Relaxed surfaces of MnMoN (Pmn21)

Miller indices refer to the conventional cell with roughly a = 2.8 Å, b = 4.6 Å, c = 5.0 Å. A slab's termination, or an adsorbate's site, needn't be the most stable one. Unless it was free, the lattice is the bulk crystal's, which may come from another functional.

A (110) slab (20 Mn, 20 Mo and 20 N atoms), relaxed in PBEsol with the first 20 atoms held:
60
Lattice="7.3431 0 0 0.5801 7.3113 0 0 0 25.4141" pbc="T T F"
Mn 3.36 0.856 10.835
Mn 7.321 4.512 10.835
Mo 4.765 3.262 10.883
Mo 1.384 6.918 10.883
Mo 6.975 1.91 12.117
Mn 2.125 3.101 12.123
Mo 3.593 5.566 12.117
Mn 6.086 6.757 12.123
N 3.794 0.129 12.643
N 0.413 3.784 12.643
N 3.933 3.645 12.77
N 7.895 7.301 12.77
Mn 4.462 1.867 13.249
Mn 1.081 5.523 13.249
Mo 1.906 0.618 13.297
Mo 5.868 4.273 13.297
Mn 6.609 0.457 14.536
Mo 0.734 2.921 14.531
Mn 3.227 4.112 14.536
Mo 4.696 6.577 14.531
Mo 1.406 3.552 7.546
Mo 5.367 7.208 7.546
Mn 7.26 1.14 7.611
Mn 3.878 4.796 7.611
N 5.48 1.804 7.698
N 2.099 5.459 7.698
N 1.734 1.575 7.797
N 5.695 5.23 7.797
Mo 3.607 2.225 8.448
Mn 6.121 3.481 8.417
Mo 7.568 5.88 8.448
Mn 2.739 7.137 8.417
Mo 5.842 0.92 9.711
Mn 1.05 2.114 9.698
Mo 2.461 4.575 9.711
Mn 5.012 5.769 9.698
N 6.658 2.78 10.214
N 3.277 6.435 10.214
N 2.843 2.616 10.341
N 6.805 6.272 10.341
N 4.911 1.12 15.068
N 1.529 4.775 15.068
N 1.062 0.996 15.19
N 5.024 4.651 15.19
Mo 2.998 1.642 15.705
Mn 5.537 2.844 15.66
Mo 6.959 5.298 15.705
Mn 2.155 6.5 15.66
Mo 5.298 0.317 16.951
Mn 0.443 1.515 17.009
Mo 1.917 3.973 16.951
Mn 4.405 5.171 17.009
N 2.194 2.062 17.698
N 6.123 2.062 17.711
N 2.741 5.717 17.711
N 6.155 5.718 17.698
Mn 2.687 0.187 17.769
Mn 6.648 3.843 17.769
Mo 4.159 2.546 17.876
Mo 0.778 6.202 17.876

A (111) slab (20 Mn, 20 Mo and 20 N atoms), relaxed in PBEsol with the first 24 atoms held:
60
Lattice="5.7381 0 0 2.8217 10.4053 0 0 0 24.589" pbc="T T F"
Mn 1.5 2.025 10.365
Mn 4.369 2.16 10.438
Mn 2.911 7.227 10.365
Mn 5.78 7.362 10.438
N 2.934 0.79 10.66
N 4.345 5.992 10.66
Mo 2.901 4.469 10.764
Mo 5.77 4.515 10.788
Mo 4.312 9.672 10.764
Mo 7.181 9.718 10.788
N 5.803 2.595 11.631
N 7.214 7.797 11.631
Mn 5.827 0.857 12.535
Mn 7.238 6.06 12.535
Mn 2.958 0.992 12.608
Mn 4.369 6.195 12.608
N 2.934 4.825 12.83
N 4.345 10.028 12.83
Mo 1.49 3.302 12.934
Mo 2.901 8.505 12.934
Mo 4.359 3.348 12.958
Mo 5.77 8.55 12.958
N 4.392 1.427 13.801
N 5.803 6.63 13.801
N 2.979 4.987 7.476
N 4.39 10.189 7.476
N 4.399 1.874 8.283
Mn 3.068 3.304 8.34
N 5.81 7.077 8.283
Mn 4.478 8.507 8.34
Mn 5.649 3.26 8.547
Mn 7.06 8.463 8.547
Mo 0.117 0.432 8.563
Mo 2.981 0.465 8.621
Mo 1.528 5.635 8.563
Mo 4.392 5.668 8.621
N 1.496 3.74 9.44
N 2.907 8.943 9.44
Mn 5.837 4.907 14.723
Mn 7.248 10.11 14.723
Mn 2.929 4.964 14.793
Mn 4.34 10.167 14.793
N 1.508 3.631 14.993
N 2.919 8.834 14.993
Mo 5.821 2.11 15.14
Mo 2.942 2.151 15.119
Mo 7.232 7.312 15.14
Mo 4.353 7.353 15.119
N 2.953 0.199 15.955
N 4.363 5.402 15.955
Mn 4.45 3.706 16.735
Mn 5.861 8.909 16.735
Mn 1.466 3.88 16.906
Mn 2.877 9.083 16.906
Mo 1.498 0.962 17.143
Mo 4.451 0.968 17.115
Mo 2.909 6.165 17.143
Mo 5.862 6.171 17.115
N 5.84 2.448 17.339
N 7.251 7.65 17.339

A (121) slab (16 Mn, 16 Mo and 16 N atoms, net moment 0.9 μB), relaxed in PBEsol with the first 20 atoms held:
48
Lattice="5.7381 0 0 2.8217 6.7295 0 0 0 26.9499" pbc="T T F"
N 1.475 1.999 10.862
N 5.755 5.528 11.039
Mn 1.5 0.063 11.158
Mn 4.369 0.167 11.27
Mo 2.901 2.248 12.324
Mo 5.77 2.284 12.362
N 5.803 0.194 12.54
N 4.345 3.723 12.717
Mn 2.911 4.988 12.836
Mn 5.78 5.092 12.948
Mo 1.49 0.444 14.002
Mo 4.359 0.479 14.04
N 7.214 5.119 14.218
N 2.934 1.919 14.395
Mn 1.5 3.183 14.514
Mn 4.369 3.287 14.626
Mo 2.901 5.368 15.68
Mo 5.77 5.404 15.718
N 5.803 3.314 15.896
N 1.523 0.114 16.073
N 5.853 2.69 7.125
Mo 1.382 1.003 7.543
Mo 4.409 1.38 7.504
N 4.387 5.73 7.497
Mn 4.551 3.877 7.941
Mn 7.04 3.672 8.139
Mo 2.893 5.947 8.946
Mo 5.77 5.913 8.978
N 2.922 3.858 9.118
N 4.362 0.686 9.344
Mn 2.85 1.91 9.473
Mn 5.755 1.929 9.642
Mo 4.303 4.072 10.636
Mo 7.192 4.075 10.687
Mn 5.84 1.396 16.252
Mn 2.91 1.456 16.284
Mo 1.511 3.538 17.371
Mo 4.373 3.578 17.404
N 4.335 1.463 17.505
N 2.892 5.045 17.759
Mn 7.205 6.327 17.931
Mn 4.275 6.353 18.008
Mo 2.9 1.655 18.945
Mo 5.854 1.828 18.876
Mn 5.883 4.608 19.229
N 5.734 6.43 19.246
Mn 2.965 4.371 19.527
N 1.487 3.13 19.562

A (112) slab (24 Mn, 24 Mo and 24 N atoms), relaxed in PBEsol with the first 28 atoms held:
72
Lattice="7.3431 0 0 -3.5133 10.1926 0 0 0 24.7233" pbc="T T F"
Mo 5.922 0.009 10.508
Mo 4.166 5.105 10.508
Mn -0.537 3.879 10.753
Mn -2.294 8.975 10.753
Mo 0.854 1.54 11.354
Mo -0.903 6.636 11.354
N 4.997 3.44 11.475
N 3.241 8.537 11.475
N 1.175 3.605 11.566
N -0.581 8.702 11.566
Mn 3.366 0.455 11.676
Mn 1.609 5.551 11.676
Mo 3.063 3.143 12.239
Mo 1.307 8.239 12.239
Mn 5.704 1.917 12.484
Mn 3.947 7.013 12.484
Mo 5.338 4.674 13.085
Mo 3.581 9.771 13.085
N 3.895 1.478 13.207
N 2.138 6.574 13.207
N 0.073 1.643 13.298
N -1.684 6.74 13.298
Mn 0.507 3.589 13.408
Mn -1.25 8.685 13.408
Mo 1.961 1.181 13.971
Mo 0.204 6.277 13.971
Mn 2.845 5.051 14.215
Mn 1.088 10.147 14.215
N 5.425 2.475 7.713
Mn 3.473 2.771 7.69
N 3.669 7.571 7.713
Mn 1.716 7.868 7.69
N 1.669 2.325 7.978
N -0.088 7.421 7.978
Mo 5.023 0.523 8.08
Mo 3.266 5.619 8.08
Mn 5.44 4.174 8.462
Mn 3.683 9.27 8.462
Mo -0.142 2.013 8.681
Mo -1.899 7.11 8.681
Mn 2.321 0.909 9.137
Mn 0.564 6.005 9.137
Mo 1.963 3.551 9.62
Mo 0.206 8.647 9.62
N 0.548 0.331 9.686
N -1.208 5.428 9.686
N 4.038 0.508 9.816
N 2.281 5.604 9.816
Mn 4.41 2.393 9.999
Mn 2.653 7.49 9.999
Mo 4.218 2.694 14.876
N 1.061 4.546 14.918
Mo 2.461 7.791 14.876
N -0.696 9.642 14.918
N 4.573 4.773 15.043
N 2.816 9.869 15.043
Mn 6.799 1.565 15.154
Mn 5.042 6.661 15.154
Mo -0.85 4.218 15.638
Mo -2.607 9.314 15.638
Mn 1.573 3.048 16.031
Mn -0.184 8.144 16.031
Mo 3.23 0.777 16.412
Mo 1.473 5.873 16.412
N -0.085 2.6 16.715
Mn 3.71 4.623 16.701
N -1.842 7.696 16.715
Mn 1.954 9.719 16.701
N 3.319 2.733 16.911
N 1.563 7.829 16.911
Mo 5.367 2.311 17.162
Mo 3.611 7.408 17.162

A (010) slab (12 Mn, 12 Mo and 12 N atoms, net moment 0.9 μB), relaxed in PBEsol with the first 14 atoms held:
36
Lattice="5.6791 0 0 -2.851 4.9798 0 0 0 28.3261" pbc="T T F"
N 0.008 0.024 11.872
N 2.847 0.024 11.872
Mn -0.024 3.34 12.82
Mn 2.815 3.34 12.82
Mn 1.401 0.85 12.973
Mn 4.241 0.85 12.973
N -1.418 2.514 13.922
N 1.422 2.514 13.922
Mo 0.005 1.665 15.214
Mo 2.844 1.665 15.214
Mo -1.421 4.155 15.162
Mo 1.419 4.155 15.162
N 0.008 0.024 16.454
N 2.847 0.024 16.454
N -0.008 0.03 7.468
Mn -0.009 3.486 8.401
Mn 2.818 3.47 8.373
Mn 1.292 0.71 8.499
Mn 4.313 0.673 8.464
N 4.216 2.442 9.234
N 1.424 2.462 9.257
Mo 0.007 1.653 10.605
Mo 2.853 1.653 10.603
Mo -1.418 4.118 10.585
Mo 1.427 4.117 10.588
Mn 2.832 3.315 17.358
Mn 1.43 0.87 17.54
Mn -0.013 3.375 17.469
Mn 4.239 0.855 17.555
N -1.438 2.546 18.502
N 1.445 2.555 18.505
Mo 0 1.49 19.582
Mo 2.841 1.658 19.737
Mo -1.448 4.188 19.742
Mo 1.44 4.192 19.732
N -0.002 4.959 20.76
